Relaxed structures: FrRbAg2Te2

Hydrostatic pressure was applied to FrRbAg2Te2. The atoms and the lattice relaxed at each pressure.

FrRbAg2Te2 (P-3m1), relaxed in PBEsol (our DFT code):
{"group": "P-3m1", "cell": {"a": 4.755, "c": 10.779}, "sites": [["Ag", "2d", "1/3", "2/3", 0.2635], ["Fr", "1a", 0, 0, 0], ["Rb", "1b", 0, 0, 0.5], ["Te", "2d", "1/3", "2/3", 0.7369]]}

FrRbAg2Te2 (P-3m1), relaxed in r2SCAN (our DFT code):
{"group": "P-3m1", "cell": {"a": 4.836, "c": 10.908}, "sites": [["Ag", "2d", "1/3", "2/3", 0.2652], ["Fr", "1a", 0, 0, 0], ["Rb", "1b", 0, 0, 0.5], ["Te", "2d", "1/3", "2/3", 0.7349]]}

FrRbAg2Te2 (P-3m1), relaxed in AM05 (VASP):
{"group": "P-3m1", "cell": {"a": 4.774, "c": 11.003}, "sites": [["Ag", "2d", "1/3", "2/3", 0.2628], ["Fr", "1a", 0, 0, 0], ["Rb", "1b", 0, 0, 0.5], ["Te", "2d", "1/3", "2/3", 0.7378]]}

FrRbAg2Te2 (P-3m1), relaxed in TPSS (VASP):
{"group": "P-3m1", "cell": {"a": 4.851, "c": 11.018}, "sites": [["Ag", "2d", "1/3", "2/3", 0.2626], ["Fr", "1a", 0, 0, 0], ["Rb", "1b", 0, 0, 0.5], ["Te", "2d", "1/3", "2/3", 0.7376]]}

FrRbAg2Te2 (P-3m1), relaxed in HISS (our DFT code):
{"group": "P-3m1", "cell": {"a": 4.838, "c": 10.942}, "sites": [["Ag", "2d", "1/3", "2/3", 0.2644], ["Fr", "1a", 0, 0, 0], ["Rb", "1b", 0, 0, 0.5], ["Te", "2d", "1/3", "2/3", 0.7367]]}

FrRbAg2Te2 (P-3m1), at 1.5 GPa, relaxed in HSE06 (our DFT code):
{"group": "P-3m1", "cell": {"a": 4.795, "c": 10.572}, "sites": [["Ag", "2d", "1/3", "2/3", 0.2652], ["Fr", "1a", 0, 0, 0], ["Rb", "1b", 0, 0, 0.5], ["Te", "2d", "1/3", "2/3", 0.7354]]}

FrRbAg2Te2 (P-3m1), at 1.5 GPa, relaxed in PBEsol (our DFT code):
{"group": "P-3m1", "cell": {"a": 4.713, "c": 10.379}, "sites": [["Ag", "2d", "1/3", "2/3", 0.2646], ["Fr", "1a", 0, 0, 0], ["Rb", "1b", 0, 0, 0.5], ["Te", "2d", "1/3", "2/3", 0.7354]]}

FrRbAg2Te2 (P-3m1), at 1.5 GPa, relaxed in r2SCAN (our DFT code):
{"group": "P-3m1", "cell": {"a": 4.788, "c": 10.506}, "sites": [["Ag", "2d", "1/3", "2/3", 0.2663], ["Fr", "1a", 0, 0, 0], ["Rb", "1b", 0, 0, 0.5], ["Te", "2d", "1/3", "2/3", 0.7336]]}

FrRbAg2Te2 (P-3m1), at 1.5 GPa, relaxed in AM05 (VASP):
{"group": "P-3m1", "cell": {"a": 4.724, "c": 10.578}, "sites": [["Ag", "2d", "1/3", "2/3", 0.2639], ["Fr", "1a", 0, 0, 0], ["Rb", "1b", 0, 0, 0.5], ["Te", "2d", "1/3", "2/3", 0.7362]]}

FrRbAg2Te2 (P-3m1), at 1.5 GPa, relaxed in TPSS (VASP):
{"group": "P-3m1", "cell": {"a": 4.797, "c": 10.551}, "sites": [["Ag", "2d", "1/3", "2/3", 0.2643], ["Fr", "1a", 0, 0, 0], ["Rb", "1b", 0, 0, 0.5], ["Te", "2d", "1/3", "2/3", 0.7358]]}

FrRbAg2Te2 (P-3m1), at 1.5 GPa, relaxed in HISS (our DFT code):
{"group": "P-3m1", "cell": {"a": 4.787, "c": 10.535}, "sites": [["Ag", "2d", "1/3", "2/3", 0.2655], ["Fr", "1a", 0, 0, 0], ["Rb", "1b", 0, 0, 0.5], ["Te", "2d", "1/3", "2/3", 0.7354]]}

FrRbAg2Te2 (P-3m1), at 3 GPa, relaxed in HSE06 (our DFT code):
{"group": "P-3m1", "cell": {"a": 4.756, "c": 10.23}, "sites": [["Ag", "2d", "1/3", "2/3", 0.2665], ["Fr", "1a", 0, 0, 0], ["Rb", "1b", 0, 0, 0.5], ["Te", "2d", "1/3", "2/3", 0.7343]]}

FrRbAg2Te2 (P-3m1), at 3 GPa, relaxed in PBEsol (our DFT code):
{"group": "P-3m1", "cell": {"a": 4.683, "c": 10.044}, "sites": [["Ag", "2d", "1/3", "2/3", 0.2656], ["Fr", "1a", 0, 0, 0], ["Rb", "1b", 0, 0, 0.5], ["Te", "2d", "1/3", "2/3", 0.734]]}

FrRbAg2Te2 (P-3m1), at 3 GPa, relaxed in r2SCAN (our DFT code):
{"group": "P-3m1", "cell": {"a": 4.752, "c": 10.181}, "sites": [["Ag", "2d", "1/3", "2/3", 0.2673], ["Fr", "1a", 0, 0, 0], ["Rb", "1b", 0, 0, 0.5], ["Te", "2d", "1/3", "2/3", 0.7325]]}

FrRbAg2Te2 (P-3m1), at 3 GPa, relaxed in AM05 (VASP):
{"group": "P-3m1", "cell": {"a": 4.688, "c": 10.231}, "sites": [["Ag", "2d", "1/3", "2/3", 0.2659], ["Fr", "1a", 0, 0, 0], ["Rb", "1b", 0, 0, 0.5], ["Te", "2d", "1/3", "2/3", 0.735]]}

FrRbAg2Te2 (P-3m1), at 3 GPa, relaxed in TPSS (VASP):
{"group": "P-3m1", "cell": {"a": 4.76, "c": 10.17}, "sites": [["Ag", "2d", "1/3", "2/3", 0.2659], ["Fr", "1a", 0, 0, 0], ["Rb", "1b", 0, 0, 0.5], ["Te", "2d", "1/3", "2/3", 0.7341]]}

FrRbAg2Te2 (P-3m1), at 3 GPa, relaxed in HISS (our DFT code):
{"group": "P-3m1", "cell": {"a": 4.75, "c": 10.203}, "sites": [["Ag", "2d", "1/3", "2/3", 0.2669], ["Fr", "1a", 0, 0, 0], ["Rb", "1b", 0, 0, 0.5], ["Te", "2d", "1/3", "2/3", 0.7342]]}

FrRbAg2Te2 (P-3m1), at 4.5 GPa, relaxed in HSE06 (our DFT code):
{"group": "P-3m1", "cell": {"a": 4.727, "c": 9.935}, "sites": [["Ag", "2d", "1/3", "2/3", 0.2678], ["Fr", "1a", 0, 0, 0], ["Rb", "1b", 0, 0, 0.5], ["Te", "2d", "1/3", "2/3", 0.7333]]}

FrRbAg2Te2 (P-3m1), at 4.5 GPa, relaxed in PBEsol (our DFT code):
{"group": "P-3m1", "cell": {"a": 4.661, "c": 9.748}, "sites": [["Ag", "2d", "1/3", "2/3", 0.2669], ["Fr", "1a", 0, 0, 0], ["Rb", "1b", 0, 0, 0.5], ["Te", "2d", "1/3", "2/3", 0.7325]]}

FrRbAg2Te2 (P-3m1), at 4.5 GPa, relaxed in r2SCAN (our DFT code):
{"group": "P-3m1", "cell": {"a": 4.725, "c": 9.9}, "sites": [["Ag", "2d", "1/3", "2/3", 0.269], ["Fr", "1a", 0, 0, 0], ["Rb", "1b", 0, 0, 0.5], ["Te", "2d", "1/3", "2/3", 0.7316]]}

FrRbAg2Te2 (P-3m1), at 4.5 GPa, relaxed in AM05 (VASP):
{"group": "P-3m1", "cell": {"a": 4.663, "c": 9.914}, "sites": [["Ag", "2d", "1/3", "2/3", 0.2656], ["Fr", "1a", 0, 0, 0], ["Rb", "1b", 0, 0, 0.5], ["Te", "2d", "1/3", "2/3", 0.7336]]}

FrRbAg2Te2 (P-3m1), at 4.5 GPa, relaxed in TPSS (VASP):
{"group": "P-3m1", "cell": {"a": 4.734, "c": 9.84}, "sites": [["Ag", "2d", "1/3", "2/3", 0.2675], ["Fr", "1a", 0, 0, 0], ["Rb", "1b", 0, 0, 0.5], ["Te", "2d", "1/3", "2/3", 0.7326]]}

FrRbAg2Te2 (P-3m1), at 4.5 GPa, relaxed in HISS (our DFT code):
{"group": "P-3m1", "cell": {"a": 4.722, "c": 9.915}, "sites": [["Ag", "2d", "1/3", "2/3", 0.268], ["Fr", "1a", 0, 0, 0], ["Rb", "1b", 0, 0, 0.5], ["Te", "2d", "1/3", "2/3", 0.7331]]}
